Relaxed structures from a DFT study of the aqueous cleavage of the Si-Si bond of Si(OH)3-SiH3 (a cluster model of silicon) by F⁻; 1 further explicit water

They can include metastable forms and fragments. Learned potentials proposed many of the starting structures.

The reactants' complex (1 F, 8 H, 4 O and 2 Si atoms, charge -1, singlet), relaxed in B3LYP-D4 in a continuum of water:
15
pbc="F F F"
O -1.663 0.287 -2.124
Si -0.665 0.043 -0.83
O -0.055 -1.469 -0.895
O 0.531 1.174 -0.897
Si -2.003 0.365 1.066
F 2.009 -1.959 0.39
O 2.715 0.479 0.522
H -1.287 0.209 -3.015
H 0.795 -1.696 -0.359
H 1.353 0.998 -0.361
H -1.187 0.168 2.295
H -2.568 1.742 1.113
H -3.138 -0.597 1.116
H 2.666 0.765 1.446
H 2.497 -0.508 0.534

The products' complex (1 F, 8 H, 4 O and 2 Si atoms, charge -1, singlet), relaxed in B3LYP-D4 in a continuum of water:
15
pbc="F F F"
O -0.549 -1.219 -0.087
Si 0.281 -0.449 -1.34
O 1.826 -0.905 -0.706
O 0.644 -1.273 -2.765
Si -0.356 0.752 2.584
F -1.303 -0.009 -2.053
O 0.62 1.201 -1.197
H -1.506 -1.092 -0.143
H 1.964 -0.585 0.196
H -0.074 -1.217 -3.41
H -1.18 1.42 1.55
H 1.021 0.527 2.085
H -0.29 1.631 3.781
H -0.124 1.754 -1.473
H -0.974 -0.536 2.979

An intermediate (1 F, 8 H, 4 O and 2 Si atoms, charge -1, singlet), relaxed in B3LYP-D4 in a continuum of water:
15
pbc="F F F"
O -1.073 -1.74 -0.096
Si 0.326 -0.826 -0.362
O 1.795 -1.662 -0.288
O 0.428 -0.364 1.33
Si 0.227 1.418 -1.074
F 0.216 -1.22 -2.116
O -1.595 1.171 2.285
H -1.401 -2.157 -0.906
H 2.029 -2.071 -1.134
H 0.523 -1.112 1.941
H -1.065 1.711 -1.764
H 1.293 1.708 -2.08
H 0.372 2.457 -0.013
H -1.233 2.068 2.337
H -0.844 0.619 1.94
